Relaxed surfaces of RbGa3O5 (Pbcm)

Miller indices refer to the conventional cell with roughly a = 6.0 Å, b = 5.2 Å, c = 14.1 Å. A slab's termination, or an adsorbate's site, needn't be the most stable one. Unless it was free, the lattice is the bulk crystal's, which may come from another functional.

A (100) slab (24 Ga, 40 O and 8 Rb atoms), relaxed in r2SCAN:
72
Lattice="5.2396 0 0 0 14.1726 0 0 0 26.3555" pbc="T T F"
Rb 1.376 3.543 7.606
Rb 1.244 10.629 7.606
O 5.181 1.036 7.961
O 5.181 6.051 7.961
O 2.678 8.122 7.961
O 2.678 13.137 7.961
Ga 1.31 0 8.553
Ga 1.31 7.086 8.553
O 4.094 3.543 9.029
O 3.765 10.629 9.029
Ga 4.109 1.738 9.276
Ga 4.109 5.348 9.276
Ga 3.751 8.825 9.276
Ga 3.751 12.434 9.276
O 2.273 1.332 9.525
O 2.273 5.754 9.525
O 0.346 8.419 9.525
O 0.346 12.84 9.525
O 4.834 1.187 10.94
O 4.834 5.899 10.94
O 3.026 8.274 10.94
O 3.026 12.985 10.94
Ga 1.367 1.75 11.121
Ga 1.367 5.336 11.121
Ga 1.252 8.836 11.121
Ga 1.252 12.423 11.121
O 1.344 3.543 11.332
O 1.275 10.629 11.332
Rb 3.961 3.543 12.212
Rb 3.899 10.629 12.212
Ga 3.93 0 12.371
Ga 3.93 7.086 12.371
O 2.298 1.068 12.548
O 2.298 6.019 12.548
O 0.322 8.154 12.548
O 0.322 13.105 12.548
O 4.918 1.068 13.808
O 4.918 6.019 13.808
O 2.941 8.154 13.808
O 2.941 13.105 13.808
Ga 1.31 0 13.985
Ga 1.31 7.086 13.985
Rb 1.341 3.543 14.144
Rb 1.279 10.629 14.144
O 3.964 3.543 15.023
O 3.895 10.629 15.023
Ga 3.987 1.75 15.235
Ga 3.987 5.336 15.235
Ga 3.872 8.836 15.235
Ga 3.872 12.423 15.235
O 2.214 1.187 15.416
O 2.214 5.899 15.416
O 0.406 8.274 15.416
O 0.406 12.985 15.416
O 4.893 1.332 16.831
O 4.893 5.754 16.831
O 2.966 8.419 16.831
O 2.966 12.84 16.831
Ga 1.489 1.738 17.079
Ga 1.489 5.348 17.079
Ga 1.131 8.825 17.079
Ga 1.131 12.434 17.079
O 1.474 3.543 17.327
O 1.145 10.629 17.327
Ga 3.93 0 17.803
Ga 3.93 7.086 17.803
O 2.561 1.036 18.394
O 2.561 6.051 18.394
O 0.059 8.122 18.394
O 0.059 13.137 18.394
Rb 3.996 3.543 18.75
Rb 3.863 10.629 18.75
